Relaxed structures: AlAs0.625Sb0.375/Al0.5Ga0.5As0.625Sb0.375 on GaAs0.625Sb0.375(001)

Each layer is strained to the substrate's lattice, and an alloy is one quasirandom cell.

Bulk Al0.5Ga0.5As0.625Sb0.375, strained in its (001) plane (8 Al, 10 As, 8 Ga and 6 Sb atoms), relaxed in r2SCAN+rVV10:
32
Lattice="8.235 0 0 0 8.235 0 0 0 11.6935" pbc="T T T"
Ga 4.055 4.121 0.602
Al 4.093 8.233 0.704
Al 0.123 4.116 0.814
Al 0.005 0 0.918
As 2.123 0.002 2.187
As 2.155 4.117 2.192
Sb 6.124 4.118 2.194
As 6.1 8.229 2.192
Al 2.175 2.041 3.578
Al 2.172 6.195 3.569
Al 6.048 1.953 3.686
Ga 6.06 6.26 3.686
Sb 0.028 2.025 5.118
As 4.076 2.025 5.122
Sb 0.025 6.216 5.116
As 4.075 6.212 5.113
Ga 4.05 4.124 6.453
Ga 4.092 8.231 6.558
Ga 0.107 4.122 6.653
Al 0.005 0.002 6.784
As 2.144 4.122 8.026
Sb 6.127 4.119 8.034
As 2.125 8.232 8.042
As 6.097 0.002 8.052
Al 2.176 2.047 9.411
Ga 2.164 6.19 9.423
Ga 6.051 1.977 9.526
Ga 6.054 6.262 9.522
Sb 0.022 2.023 10.947
Sb 0.023 6.209 10.949
As 4.071 2.027 10.964
As 4.075 6.208 10.96

A superlattice of the two layers (38 Al, 32 As, 10 Ga and 16 Sb atoms), relaxed in r2SCAN:
96
Lattice="8.235 0 0 0 8.235 0 0 0 35.1645" pbc="T T T"
Al 4.114 4.117 0.778
Al 4.09 8.232 0.774
Al 0.017 0.026 0.887
Al 8.223 4.09 0.896
As 2.076 0.015 2.229
As 6.149 0.017 2.187
As 2.074 4.1 2.24
As 6.146 4.099 2.243
Al 6.155 2.03 3.642
Al 1.99 6.192 3.59
Al 6.233 6.203 3.576
Al 2.069 2.039 3.654
As 8.227 2.022 5.022
As 8.226 6.225 5.03
As 4.115 1.999 5.063
Sb 4.115 6.208 5.132
Al 8.228 4.12 6.342
Al 8.23 0.017 6.521
Al 4.115 3.971 6.498
Al 4.113 0.121 6.67
As 2.01 0.055 8.009
As 6.217 0.055 8.008
Sb 2.005 4.085 8.026
Sb 6.222 4.084 8.026
Al 2.051 6.298 9.46
Al 6.178 6.296 9.456
Al 1.934 1.958 9.586
Al 6.296 1.959 9.583
Sb 4.118 2.024 11.083
As 8.23 2.014 11.094
Sb 4.118 6.214 11.087
Sb 8.23 6.204 11.083
Al 8.226 0.103 12.624
Al 0 4 12.559
Al 4.128 0.007 12.75
Al 4.117 4.112 12.682
As 2.014 0.037 14.041
As 2.012 4.078 14.025
As 6.224 4.078 14.026
As 6.224 0.035 14.086
Al 1.928 6.185 15.359
Al 6.315 6.158 15.393
Al 2.041 2.047 15.48
Al 6.197 2.073 15.508
Sb 4.107 6.187 16.819
As 4.105 2.046 16.859
As 0.017 2.052 16.916
As 0.022 6.188 16.912
Al 0.002 0.009 18.346
Ga 4.039 4.04 18.292
Al 0.108 4.117 18.288
Al 4.127 0.092 18.36
As 2.075 0.018 19.731
As 6.168 0.018 19.773
As 2.081 4.101 19.78
Sb 6.168 4.102 19.788
Al 2.15 6.203 21.132
Al 2.129 2.032 21.171
Al 6.096 1.954 21.296
Ga 6.088 6.265 21.257
As 4.075 2.021 22.685
Sb 0.033 6.22 22.726
As 4.078 6.215 22.67
Sb 0.035 2.018 22.772
Ga 4.052 4.123 24.039
Ga 4.096 8.229 24.146
Ga 0.11 4.131 24.278
Al 0.011 8.224 24.415
As 2.155 4.121 25.642
Sb 6.122 4.12 25.654
As 2.138 8.228 25.66
As 6.095 8.231 25.671
Al 2.182 2.043 27.038
Ga 2.172 6.188 27.05
Ga 6.054 1.971 27.156
Ga 6.055 6.262 27.157
Sb 0.03 2.015 28.593
As 4.072 2.019 28.603
Sb 0.031 6.21 28.594
As 4.075 6.209 28.598
Ga 4.058 4.12 29.934
Al 4.087 8.227 30.05
Al 0.128 4.113 30.157
Al 0.019 8.231 30.28
As 2.167 4.118 31.534
Sb 6.119 4.117 31.533
As 6.091 8.222 31.539
As 2.138 8.23 31.578
Al 2.2 2.064 32.948
Al 6.021 1.95 33.026
Al 2.189 6.166 32.959
Ga 6.048 6.254 33.043
Sb 0.011 2.056 34.421
As 4.089 2.048 34.536
Sb 0.013 6.179 34.472
As 4.089 6.183 34.535
